Relaxed crystal structures

HfZr2Mn8Al (P3m1), relaxed in r2SCAN:
{"group": "P3m1", "cell": {"a": 5.141, "c": 8.194}, "sites": [["Hf", "1a", 0, 0, 0], ["Zr", "1a", 0, 0, 0.3635], ["Zr", "1b", "1/3", "2/3", 0.5165], ["Mn", "1c", "2/3", "1/3", 0.4343], ["Mn", "1c", "2/3", "1/3", 0.9359], ["Mn", "3d", 0.4953, 0.5047, 0.183], ["Mn", "3d", 0.8379, 0.1621, 0.6915], ["Al", "1b", "1/3", "2/3", 0.8799]]}

HfZr2Mn8Al (Cm), relaxed in r2SCAN:
{"group": "Cm", "cell": {"a": 8.866, "b": 5.222, "c": 8.286, "beta": 90.46}, "sites": [["Hf", "2a", 0, 0, 0], ["Zr", "2a", 0.0039, 0, 0.6372], ["Zr", "2a", 0.6852, 0, 0.4773], ["Mn", "2a", 0.1717, 0, 0.3036], ["Mn", "2a", 0.3445, 0, 0.061], ["Mn", "2a", 0.5216, 0, 0.8224], ["Mn", "2a", 0.6828, 0, 0.12], ["Mn", "4b", 0.2589, 0.2551, 0.819], ["Mn", "4b", 0.4302, 0.2583, 0.2997], ["Al", "2a", 0.3479, 0, 0.5626]]}

Mn5Al (P2/m), relaxed in r2SCAN:
{"group": "P2/m", "cell": {"a": 2.651, "b": 4.312, "c": 7.472, "beta": 90.12}, "sites": [["Mn", "1a", 0, 0, 0], ["Mn", "2m", 0.4755, 0, 0.3342], ["Mn", "2n", 0.486, 0.5, 0.8327], ["Al", "1f", 0, 0.5, 0.5]]}
